Relaxed structures from a DFT study of W substituting for Ir at the Σ5 (310)[001] symmetric tilt grain boundary in CsCl-type IrAl

They can include metastable forms and reference structures, such as a clean host or a free molecule. Learned potentials proposed many of the starting structures, and made any amorphous part.

A periodic cell (Al78Ir77W), relaxed in r2SCAN with the first 24 atoms held:
156
Lattice="8.9808 0 0 0 9.4666 0 0 0 25.6128" pbc="T T T"
Al 1.497 4.186 0
Al 4.49 4.186 0
Al 7.484 4.186 0
Ir 0 9.082 0
Ir 2.994 9.082 0
Ir 5.987 9.082 0
Al 1.497 1.358 1.299
Al 4.49 1.358 1.299
Al 7.484 1.358 1.299
Ir 0 6.044 1.29
Ir 2.994 6.044 1.29
Ir 5.987 6.044 1.29
Al 1.497 7.976 1.957
Al 4.49 7.976 1.957
Al 7.484 7.976 1.957
Al 1.497 7.976 23.656
Al 4.49 7.976 23.656
Al 7.484 7.976 23.656
Al 1.497 1.358 24.313
Al 4.49 1.358 24.313
Al 7.484 1.358 24.313
Ir 0 6.044 24.323
Ir 2.994 6.044 24.323
Ir 5.987 6.044 24.323
Ir 0.002 3.26 2.093
Ir 2.996 3.26 2.091
Ir 5.989 3.26 2.091
Ir 0.001 0.39 3.077
Ir 2.994 0.392 3.08
Ir 5.988 0.392 3.08
Al 1.496 5.175 3.082
Al 4.491 5.175 3.082
Al 7.486 5.175 3.082
Al 1.498 2.357 3.993
Al 4.492 2.356 3.994
Al 7.486 2.357 3.993
Ir 0.001 7.087 4.045
Ir 2.995 7.088 4.045
Ir 5.988 7.088 4.045
Ir 0.001 4.239 4.994
Ir 2.994 4.238 4.987
Ir 5.989 4.238 4.988
Al 1.497 8.953 4.98
Al 4.491 8.954 4.981
Al 7.486 8.953 4.98
Ir 0.001 1.403 5.898
Ir 2.994 1.403 5.9
Ir 5.99 1.403 5.9
Al 1.5 6.156 5.905
Al 4.492 6.156 5.903
Al 7.483 6.156 5.905
Al 1.495 3.294 6.886
Al 4.492 3.297 6.882
Al 7.489 3.294 6.886
Ir 0.002 8.051 6.894
Ir 2.996 8.052 6.897
Ir 5.989 8.052 6.897
Al 1.496 0.5 7.817
Al 4.492 0.5 7.817
Al 7.489 0.5 7.818
Ir 0.001 5.223 7.794
Ir 3.001 5.217 7.795
Ir 5.984 5.217 7.797
Ir 2.998 2.364 8.749
Ir 5.987 2.364 8.75
Ir 0.002 2.364 8.783
Al 1.5 7.097 8.805
Al 4.492 7.099 8.798
Al 7.484 7.097 8.805
Al 1.504 4.299 9.658
Al 4.493 4.27 9.72
Al 7.482 4.297 9.663
Ir 0.002 9.032 9.711
Ir 3 9.06 9.721
Ir 5.986 9.062 9.722
Ir 0 6.139 10.705
Ir 3.006 6.197 10.701
Ir 5.978 6.197 10.702
Al 1.503 1.421 10.827
Al 7.487 1.428 10.832
Al 4.492 1.51 10.884
Ir 2.926 3.43 11.478
Ir 6.056 3.429 11.48
Al 1.504 8.072 11.502
Al 4.493 8.102 11.509
Al 7.481 8.073 11.502
W 0.012 3.391 11.735
Ir 0.003 0.27 12.78
Ir 3 0.368 12.82
Ir 5.986 0.368 12.819
Al 4.492 5.202 12.787
Al 1.555 5.361 12.836
Al 7.431 5.357 12.834
Ir 2.982 3.42 14.103
Ir 6.001 3.421 14.104
Ir 8.976 3.482 14.114
Al 1.499 8.099 14.114
Al 4.491 8.114 14.111
Al 7.483 8.099 14.114
Al 1.466 1.489 14.736
Al 7.515 1.487 14.737
Al 4.491 1.497 14.755
Ir 2.997 6.216 14.909
Ir 5.983 6.217 14.908
Ir 8.98 6.202 14.953
Al 1.53 4.309 15.935
Al 4.49 4.291 15.892
Al 7.449 4.311 15.939
Ir 0.001 9.083 15.892
Ir 2.993 9.086 15.892
Ir 5.989 9.086 15.892
Al 1.502 7.12 16.817
Al 4.49 7.123 16.812
Al 7.479 7.12 16.817
Ir 0 2.395 16.872
Ir 2.993 2.382 16.86
Ir 5.988 2.382 16.86
Al 1.492 0.52 17.795
Al 4.491 0.517 17.795
Al 7.489 0.52 17.795
Ir 0.001 5.233 17.815
Ir 3.002 5.236 17.815
Ir 5.979 5.236 17.816
Al 1.497 3.313 18.732
Al 4.49 3.311 18.727
Al 7.483 3.313 18.732
Ir 0 8.066 18.717
Ir 2.994 8.069 18.716
Ir 5.987 8.069 18.716
Ir 0 1.412 19.724
Ir 2.993 1.415 19.713
Ir 5.988 1.415 19.713
Al 1.496 6.165 19.703
Al 4.49 6.168 19.709
Al 7.485 6.165 19.703
Ir -0.001 4.248 20.622
Ir 2.994 4.248 20.624
Ir 5.986 4.248 20.624
Al 1.495 8.963 20.633
Al 4.49 8.964 20.633
Al 7.485 8.963 20.633
Al 1.497 2.365 21.621
Al 4.491 2.364 21.619
Al 7.484 2.365 21.621
Ir 0 7.094 21.568
Ir 2.993 7.095 21.567
Ir 5.987 7.095 21.567
Ir 0 0.393 22.538
Ir 2.994 0.395 22.533
Ir 5.987 0.395 22.533
Al 1.496 5.179 22.53
Al 4.49 5.18 22.53
Al 7.485 5.179 22.53
Ir 0 3.261 23.523
Ir 2.995 3.262 23.523
Ir 5.986 3.262 23.523

A periodic cell (Al78Ir77W), relaxed in r2SCAN with the first 24 atoms held:
156
Lattice="8.9808 0 0 0 9.4666 0 0 0 25.6128" pbc="T T T"
Al 1.497 4.186 0
Al 4.49 4.186 0
Al 7.484 4.186 0
Ir 0 9.082 0
Ir 2.994 9.082 0
Ir 5.987 9.082 0
Al 1.497 1.358 1.299
Al 4.49 1.358 1.299
Al 7.484 1.358 1.299
Ir 0 6.044 1.29
Ir 2.994 6.044 1.29
Ir 5.987 6.044 1.29
Al 1.497 7.976 1.957
Al 4.49 7.976 1.957
Al 7.484 7.976 1.957
Al 1.497 7.976 23.656
Al 4.49 7.976 23.656
Al 7.484 7.976 23.656
Al 1.497 1.358 24.313
Al 4.49 1.358 24.313
Al 7.484 1.358 24.313
Ir 0 6.044 24.323
Ir 2.994 6.044 24.323
Ir 5.987 6.044 24.323
Ir 0.001 3.263 2.088
Ir 2.994 3.262 2.088
Ir 5.988 3.262 2.088
Ir 0 0.393 3.077
Ir 2.994 0.393 3.079
Ir 5.987 0.393 3.079
Al 1.496 5.18 3.082
Al 4.491 5.18 3.082
Al 7.485 5.18 3.082
Al 1.497 2.361 3.99
Al 4.491 2.361 3.99
Al 7.485 2.361 3.99
Ir 0 7.091 4.047
Ir 2.994 7.09 4.046
Ir 5.987 7.09 4.046
Ir 0.001 4.245 4.987
Ir 2.994 4.245 4.986
Ir 5.988 4.245 4.986
Al 1.496 8.954 4.981
Al 4.491 8.954 4.982
Al 7.486 8.955 4.981
Ir 0.001 1.411 5.888
Ir 2.995 1.41 5.893
Ir 5.987 1.41 5.893
Al 1.497 6.161 5.914
Al 4.491 6.159 5.914
Al 7.485 6.161 5.913
Al 1.5 3.312 6.876
Al 4.491 3.315 6.873
Al 7.483 3.312 6.876
Ir 0.001 8.057 6.898
Ir 2.996 8.053 6.896
Ir 5.987 8.053 6.895
Al 1.498 0.507 7.807
Al 4.491 0.508 7.809
Al 7.485 0.507 7.807
Ir 0.001 5.225 7.807
Ir 2.993 5.221 7.809
Ir 5.99 5.221 7.809
Ir 0.001 2.388 8.718
Ir 3.001 2.381 8.74
Ir 5.982 2.381 8.74
Al 1.492 7.104 8.813
Al 4.491 7.086 8.811
Al 7.491 7.104 8.813
Al 1.488 4.299 9.731
Al 4.492 4.297 9.729
Al 7.496 4.299 9.731
Ir 0.001 9.075 9.708
Ir 3.005 9.055 9.7
Ir 5.978 9.055 9.7
Al 1.56 1.476 10.728
Al 7.425 1.476 10.727
Ir 0.001 6.212 10.736
Ir 2.99 6.209 10.723
Ir 5.993 6.209 10.723
Al 4.492 1.478 10.857
Ir 0.002 3.319 11.486
Ir 2.996 3.419 11.517
Ir 5.988 3.418 11.517
Al 4.492 8.117 11.51
Al 1.474 8.151 11.512
Al 7.51 8.15 11.511
Ir 2.998 0.388 12.806
Ir 5.988 0.389 12.805
W 0 0.824 12.806
Al 1.435 5.229 12.807
Al 7.55 5.228 12.807
Al 4.493 5.28 12.807
Ir 0.002 3.321 14.128
Ir 2.996 3.423 14.098
Ir 5.987 3.422 14.098
Al 4.492 8.12 14.104
Al 1.473 8.153 14.102
Al 7.509 8.153 14.103
Al 4.492 1.48 14.753
Al 1.56 1.479 14.884
Al 7.424 1.479 14.886
Ir 0 6.215 14.878
Ir 2.989 6.213 14.892
Ir 5.993 6.212 14.891
Al 1.487 4.302 15.884
Al 4.491 4.301 15.886
Al 7.496 4.302 15.884
Ir 0.001 9.078 15.906
Ir 3.005 9.059 15.914
Ir 5.978 9.058 15.915
Al 1.491 7.106 16.8
Al 4.491 7.089 16.803
Al 7.491 7.106 16.801
Ir 0.001 2.39 16.895
Ir 3.001 2.385 16.874
Ir 5.982 2.385 16.874
Al 1.498 0.51 17.807
Al 4.491 0.51 17.805
Al 7.485 0.51 17.807
Ir 0.001 5.228 17.807
Ir 2.993 5.223 17.805
Ir 5.991 5.223 17.805
Al 1.5 3.314 18.738
Al 4.491 3.318 18.74
Al 7.482 3.314 18.737
Ir 0.001 8.059 18.716
Ir 2.995 8.055 18.718
Ir 5.987 8.055 18.718
Ir 0 1.412 19.725
Ir 2.995 1.411 19.72
Ir 5.987 1.411 19.72
Al 1.497 6.161 19.7
Al 4.491 6.159 19.699
Al 7.485 6.161 19.7
Ir 0 4.246 20.626
Ir 2.993 4.246 20.627
Ir 5.987 4.246 20.627
Al 1.496 8.956 20.632
Al 4.491 8.955 20.631
Al 7.485 8.955 20.632
Al 1.497 2.362 21.623
Al 4.491 2.362 21.623
Al 7.485 2.362 21.623
Ir 0 7.091 21.566
Ir 2.994 7.09 21.567
Ir 5.987 7.09 21.567
Ir 0 0.393 22.536
Ir 2.994 0.393 22.533
Ir 5.987 0.393 22.534
Al 1.496 5.18 22.531
Al 4.491 5.18 22.531
Al 7.485 5.18 22.531
Ir 0.001 3.261 23.525
Ir 2.994 3.261 23.525
Ir 5.988 3.261 23.525

A periodic cell (Al78Ir77W), relaxed in r2SCAN with the first 24 atoms held:
156
Lattice="8.9808 0 0 0 9.4666 0 0 0 25.6128" pbc="T T T"
Al 1.497 4.186 0
Al 4.49 4.186 0
Al 7.484 4.186 0
Ir 0 9.082 0
Ir 2.994 9.082 0
Ir 5.987 9.082 0
Al 1.497 1.358 1.299
Al 4.49 1.358 1.299
Al 7.484 1.358 1.299
Ir 0 6.044 1.29
Ir 2.994 6.044 1.29
Ir 5.987 6.044 1.29
Al 1.497 7.976 1.957
Al 4.49 7.976 1.957
Al 7.484 7.976 1.957
Al 1.497 7.976 23.656
Al 4.49 7.976 23.656
Al 7.484 7.976 23.656
Al 1.497 1.358 24.313
Al 4.49 1.358 24.313
Al 7.484 1.358 24.313
Ir 0 6.044 24.323
Ir 2.994 6.044 24.323
Ir 5.987 6.044 24.323
Ir 0 3.267 2.099
Ir 2.992 3.265 2.091
Ir 5.989 3.265 2.092
Ir 0 0.399 3.082
Ir 2.994 0.399 3.083
Ir 5.987 0.399 3.083
Al 1.497 5.186 3.089
Al 4.491 5.185 3.089
Al 7.484 5.186 3.089
Al 1.498 2.369 3.997
Al 4.491 2.368 3.997
Al 7.485 2.368 3.998
Ir 0.001 7.098 4.047
Ir 2.993 7.098 4.051
Ir 5.989 7.098 4.05
Ir 0.001 4.258 5.006
Ir 2.994 4.253 4.993
Ir 5.989 4.253 4.993
Al 1.497 8.965 4.989
Al 4.491 8.963 4.993
Al 7.485 8.965 4.989
Ir 0.001 1.423 5.899
Ir 2.992 1.422 5.901
Ir 5.991 1.422 5.901
Al 1.494 6.172 5.927
Al 4.491 6.172 5.918
Al 7.489 6.172 5.927
Al 1.494 3.327 6.898
Al 4.491 3.322 6.891
Al 7.489 3.327 6.898
Ir 0.001 8.072 6.897
Ir 2.99 8.066 6.909
Ir 5.993 8.066 6.909
Al 1.492 0.524 7.822
Al 4.492 0.526 7.807
Al 7.491 0.524 7.822
Ir 2.997 5.237 7.804
Ir 5.985 5.237 7.804
Ir 0.001 5.252 7.841
Ir 0.001 2.395 8.756
Ir 2.996 2.392 8.753
Ir 5.987 2.392 8.753
Al 4.492 7.109 8.815
Al 1.478 7.118 8.851
Al 7.505 7.118 8.851
Al 1.505 4.296 9.729
Al 4.491 4.311 9.721
Al 7.478 4.296 9.73
Ir 0.001 9.107 9.721
Ir 3.008 9.095 9.708
Ir 5.976 9.095 9.707
Ir 3.018 6.201 10.704
Ir 5.966 6.2 10.703
Al 1.494 1.494 10.845
Al 4.492 1.482 10.845
Al 7.489 1.493 10.845
W 0.002 6.179 10.889
Ir 0.001 3.406 11.538
Ir 3.007 3.403 11.515
Ir 5.976 3.403 11.515
Al 4.493 8.111 11.496
Al 1.537 8.165 11.492
Al 7.447 8.165 11.493
Ir 0.002 0.429 12.846
Ir 2.997 0.394 12.822
Ir 5.988 0.394 12.821
Al 4.493 5.281 12.79
Al 1.59 5.229 12.86
Al 7.394 5.229 12.86
Ir 0.001 3.386 14.095
Ir 3.009 3.389 14.104
Ir 5.975 3.39 14.104
Al 1.506 8.076 14.072
Al 4.492 8.086 14.094
Al 7.479 8.076 14.072
Al 1.501 1.467 14.771
Al 4.492 1.456 14.781
Al 7.483 1.467 14.771
Ir 0.002 6.17 14.859
Ir 3.003 6.182 14.916
Ir 5.98 6.182 14.915
Al 1.504 4.263 15.883
Al 4.492 4.266 15.902
Al 7.48 4.263 15.884
Ir 0.001 9.042 15.868
Ir 2.994 9.047 15.886
Ir 5.99 9.047 15.886
Al 1.493 7.088 16.789
Al 4.492 7.093 16.812
Al 7.49 7.088 16.789
Ir 0.001 2.355 16.859
Ir 2.995 2.355 16.86
Ir 5.989 2.355 16.86
Al 1.494 0.489 17.785
Al 4.492 0.49 17.789
Al 7.489 0.489 17.785
Ir 0.001 5.211 17.777
Ir 2.993 5.207 17.803
Ir 5.991 5.207 17.803
Al 1.498 3.294 18.721
Al 4.491 3.294 18.726
Al 7.485 3.294 18.721
Ir 0.001 8.041 18.701
Ir 2.993 8.043 18.707
Ir 5.99 8.043 18.707
Ir 0.001 1.396 19.709
Ir 2.994 1.396 19.708
Ir 5.989 1.396 19.708
Al 1.497 6.147 19.691
Al 4.491 6.147 19.696
Al 7.486 6.147 19.692
Ir 0 4.236 20.608
Ir 2.993 4.234 20.618
Ir 5.988 4.234 20.619
Al 1.496 8.947 20.625
Al 4.491 8.947 20.625
Al 7.485 8.947 20.626
Al 1.498 2.353 21.614
Al 4.491 2.352 21.614
Al 7.485 2.354 21.614
Ir 0 7.083 21.559
Ir 2.993 7.083 21.56
Ir 5.988 7.083 21.56
Ir 0 0.388 22.53
Ir 2.994 0.388 22.529
Ir 5.988 0.388 22.529
Al 1.497 5.175 22.527
Al 4.491 5.175 22.527
Al 7.485 5.175 22.527
Ir 0.001 3.259 23.516
Ir 2.995 3.259 23.518
Ir 5.988 3.259 23.518

A periodic cell (Al78Ir77W), relaxed in r2SCAN with the first 24 atoms held:
156
Lattice="8.9808 0 0 0 9.4666 0 0 0 25.6128" pbc="T T T"
Al 1.497 4.186 0
Al 4.49 4.186 0
Al 7.484 4.186 0
Ir 0 9.082 0
Ir 2.994 9.082 0
Ir 5.987 9.082 0
Al 1.497 1.358 1.299
Al 4.49 1.358 1.299
Al 7.484 1.358 1.299
Ir 0 6.044 1.29
Ir 2.994 6.044 1.29
Ir 5.987 6.044 1.29
Al 1.497 7.976 1.957
Al 4.49 7.976 1.957
Al 7.484 7.976 1.957
Al 1.497 7.976 23.656
Al 4.49 7.976 23.656
Al 7.484 7.976 23.656
Al 1.497 1.358 24.313
Al 4.49 1.358 24.313
Al 7.484 1.358 24.313
Ir 0 6.044 24.323
Ir 2.994 6.044 24.323
Ir 5.987 6.044 24.323
Ir 0 3.266 2.091
Ir 2.995 3.266 2.093
Ir 5.987 3.266 2.093
Ir 0 0.4 3.075
Ir 2.994 0.399 3.08
Ir 5.987 0.399 3.08
Al 1.497 5.186 3.089
Al 4.49 5.185 3.091
Al 7.484 5.185 3.089
Al 1.498 2.369 3.998
Al 4.491 2.368 4.002
Al 7.484 2.369 3.997
Ir 0 7.098 4.029
Ir 2.996 7.098 4.044
Ir 5.986 7.098 4.044
Ir 0 4.256 4.991
Ir 2.992 4.254 4.998
Ir 5.989 4.254 4.998
Al 1.492 8.961 4.988
Al 4.491 8.966 4.989
Al 7.49 8.961 4.987
Ir 0 1.43 5.886
Ir 2.992 1.419 5.902
Ir 5.99 1.419 5.902
Al 1.492 6.178 5.915
Al 4.491 6.168 5.921
Al 7.49 6.178 5.916
Al 1.49 3.322 6.901
Al 4.491 3.321 6.897
Al 7.492 3.322 6.901
Ir 0.001 8.063 6.869
Ir 3.001 8.061 6.891
Ir 5.981 8.062 6.891
Al 1.495 0.513 7.819
Al 4.491 0.512 7.828
Al 7.488 0.513 7.819
Ir 0.001 5.25 7.804
Ir 2.99 5.242 7.819
Ir 5.992 5.242 7.819
Ir 0.001 2.417 8.755
Ir 2.998 2.389 8.754
Ir 5.983 2.389 8.754
Al 1.484 7.127 8.827
Al 4.492 7.122 8.82
Al 7.499 7.128 8.828
Al 1.487 4.293 9.726
Al 4.491 4.289 9.72
Al 7.495 4.293 9.726
W 0.001 9.107 9.735
Ir 3.018 9.07 9.711
Ir 5.965 9.072 9.711
Ir 3.005 6.191 10.732
Ir 5.979 6.192 10.733
Al 4.491 1.47 10.841
Ir 0.001 6.168 10.753
Al 1.515 1.474 10.868
Al 7.467 1.475 10.87
Ir 0.001 3.404 11.533
Ir 2.996 3.41 11.52
Ir 5.986 3.41 11.52
Al 1.512 8.12 11.506
Al 4.492 8.135 11.5
Al 7.471 8.12 11.506
Al 1.493 5.271 12.8
Al 4.492 5.279 12.805
Al 7.491 5.27 12.801
Ir 0.002 0.397 12.865
Ir 3.006 0.413 12.862
Ir 5.978 0.412 12.862
Ir 0.001 3.412 14.103
Ir 2.996 3.421 14.096
Ir 5.987 3.421 14.096
Al 1.5 8.113 14.105
Al 4.491 8.106 14.107
Al 7.483 8.113 14.106
Al 1.502 1.489 14.78
Al 4.491 1.492 14.785
Al 7.481 1.489 14.78
Ir 0 6.203 14.895
Ir 2.995 6.2 14.904
Ir 5.986 6.2 14.904
Al 1.498 4.289 15.892
Al 4.491 4.287 15.893
Al 7.484 4.289 15.892
Ir 0.001 9.07 15.894
Ir 2.996 9.066 15.9
Ir 5.986 9.066 15.899
Al 1.496 7.103 16.801
Al 4.491 7.101 16.805
Al 7.486 7.103 16.801
Ir 0.001 2.38 16.866
Ir 2.994 2.376 16.863
Ir 5.989 2.376 16.863
Al 1.496 0.508 17.794
Al 4.491 0.508 17.796
Al 7.486 0.508 17.794
Ir 0.001 5.223 17.802
Ir 2.994 5.221 17.805
Ir 5.989 5.221 17.805
Al 1.497 3.309 18.728
Al 4.491 3.308 18.728
Al 7.485 3.309 18.728
Ir 0 8.058 18.708
Ir 2.994 8.056 18.711
Ir 5.988 8.056 18.711
Ir 0 1.409 19.714
Ir 2.994 1.409 19.713
Ir 5.988 1.409 19.714
Al 1.497 6.159 19.697
Al 4.491 6.158 19.697
Al 7.485 6.159 19.697
Ir 0 4.244 20.62
Ir 2.993 4.243 20.622
Ir 5.987 4.243 20.622
Al 1.496 8.956 20.628
Al 4.49 8.956 20.628
Al 7.485 8.956 20.628
Al 1.497 2.361 21.619
Al 4.491 2.361 21.618
Al 7.485 2.361 21.619
Ir 0 7.091 21.561
Ir 2.994 7.09 21.563
Ir 5.987 7.09 21.563
Ir 0 0.393 22.531
Ir 2.994 0.392 22.532
Ir 5.987 0.392 22.532
Al 1.496 5.18 22.528
Al 4.491 5.179 22.528
Al 7.485 5.179 22.528
Ir 0.001 3.262 23.521
Ir 2.994 3.262 23.521
Ir 5.988 3.261 23.521

A slab (Al78Ir77W), relaxed in r2SCAN with the first 24 atoms held:
156
Lattice="8.9808 0 0 0 9.4666 0 0 0 38.58" pbc="T T F"
Al 1.499 7.913 16.852
Al 4.492 7.913 16.852
Al 7.486 7.913 16.852
Al 1.499 1.309 17.515
Al 4.492 1.309 17.515
Al 7.486 1.309 17.515
Ir 0.002 5.98 17.542
Ir 2.995 5.98 17.542
Ir 5.989 5.98 17.542
Al 1.499 4.112 18.808
Al 4.492 4.112 18.808
Al 7.486 4.112 18.808
Ir 0.002 9.014 18.815
Ir 2.995 9.014 18.815
Ir 5.989 9.014 18.815
Al 1.499 1.297 20.113
Al 4.492 1.297 20.113
Al 7.486 1.297 20.113
Ir 0.002 5.979 20.097
Ir 2.995 5.979 20.097
Ir 5.989 5.979 20.097
Al 1.499 7.908 20.777
Al 4.492 7.908 20.777
Al 7.486 7.908 20.777
Al 1.482 5.022 6.423
Al 7.505 5.022 6.424
Al 4.494 5.064 6.516
Ir 0.004 3.247 7.347
Ir 2.986 3.24 7.34
Ir 6.003 3.24 7.341
Al 1.485 1.287 8.035
Al 4.494 1.296 8.024
Al 7.502 1.286 8.034
W 0.003 6.548 8.062
Ir 2.911 6.116 8.191
Ir 6.075 6.118 8.19
Ir 0.003 8.876 9.039
Al 1.485 4.242 9.101
Al 4.494 4.243 9.1
Al 7.501 4.243 9.101
Ir 2.995 8.992 9.105
Ir 5.99 8.992 9.105
Al 4.493 7.093 9.922
Ir 0.003 2.312 10.102
Ir 2.996 2.324 10.092
Ir 5.992 2.325 10.093
Al 1.57 7.098 10.086
Al 7.416 7.099 10.087
Al 1.506 0.41 10.926
Al 4.493 0.407 10.927
Al 7.48 0.409 10.926
Ir 0.002 5.2 10.966
Ir 3.013 5.167 11.023
Ir 5.974 5.167 11.024
Al 4.493 3.24 11.933
Al 1.498 3.261 11.924
Al 7.489 3.261 11.924
Ir 0.002 8.012 11.961
Ir 3.011 7.989 11.978
Ir 5.974 7.99 11.978
Ir 0.003 1.349 12.905
Ir 2.996 1.343 12.908
Ir 5.989 1.343 12.908
Al 1.5 6.106 12.899
Al 4.493 6.1 12.91
Al 7.485 6.106 12.899
Ir 0.003 4.2 13.807
Ir 2.995 4.19 13.828
Ir 5.991 4.19 13.828
Al 1.501 8.909 13.836
Al 7.484 8.909 13.836
Al 4.493 8.912 13.851
Al 1.498 2.299 14.797
Al 4.493 2.3 14.802
Al 7.487 2.299 14.797
Ir 0.002 7.037 14.784
Ir 2.995 7.034 14.797
Ir 5.99 7.034 14.797
Ir 0.002 0.338 15.742
Ir 2.994 0.339 15.746
Ir 5.99 0.339 15.746
Al 1.498 5.125 15.731
Al 4.493 5.122 15.734
Al 7.487 5.125 15.732
Ir 0.002 3.21 16.702
Ir 2.994 3.208 16.712
Ir 5.992 3.208 16.712
Ir 0.002 3.203 20.901
Ir 2.996 3.203 20.903
Ir 5.989 3.203 20.903
Ir 0.002 0.331 21.889
Ir 2.995 0.331 21.889
Ir 5.989 0.331 21.889
Al 1.499 5.12 21.896
Al 4.492 5.121 21.896
Al 7.486 5.12 21.895
Al 1.499 2.296 22.81
Al 4.492 2.296 22.81
Al 7.486 2.296 22.81
Ir 0.002 7.029 22.853
Ir 2.996 7.029 22.852
Ir 5.989 7.029 22.853
Ir 0.002 4.183 23.788
Ir 2.996 4.183 23.788
Ir 5.989 4.183 23.788
Al 1.499 8.89 23.807
Al 4.492 8.89 23.807
Al 7.486 8.89 23.807
Ir 0.002 1.346 24.708
Ir 2.996 1.346 24.708
Ir 5.989 1.346 24.708
Al 1.499 6.098 24.734
Al 4.493 6.098 24.734
Al 7.486 6.098 24.734
Al 1.499 3.26 25.682
Al 4.493 3.26 25.682
Al 7.486 3.26 25.682
Ir 0.002 7.981 25.702
Ir 2.996 7.981 25.702
Ir 5.989 7.981 25.702
Al 1.499 0.422 26.65
Al 4.493 0.422 26.65
Ir 0.002 5.151 26.604
Ir 2.996 5.151 26.604
Ir 5.989 5.151 26.604
Al 7.487 0.422 26.65
Ir 0.003 2.34 27.536
Ir 2.996 2.34 27.536
Ir 5.99 2.34 27.536
Al 1.5 7.039 27.66
Al 4.493 7.039 27.66
Al 7.487 7.039 27.66
Ir 0.003 8.966 28.493
Ir 2.996 8.966 28.493
Ir 5.99 8.966 28.493
Al 1.499 4.286 28.591
Al 4.493 4.286 28.591
Al 7.486 4.286 28.591
Al 1.5 1.416 29.47
Al 4.493 1.416 29.47
Al 7.487 1.416 29.47
Ir 0.002 6.162 29.473
Ir 2.995 6.162 29.474
Ir 5.989 6.163 29.474
Ir 0.003 3.305 30.367
Ir 2.997 3.305 30.367
Ir 5.99 3.305 30.367
Al 1.5 7.922 30.558
Al 4.493 7.922 30.558
Al 7.487 7.922 30.558
Ir 0.004 0.408 31.242
Ir 2.997 0.408 31.242
Ir 5.991 0.408 31.242
Al 1.5 2.236 32.082
Al 4.494 2.236 32.082
Al 7.487 2.236 32.082
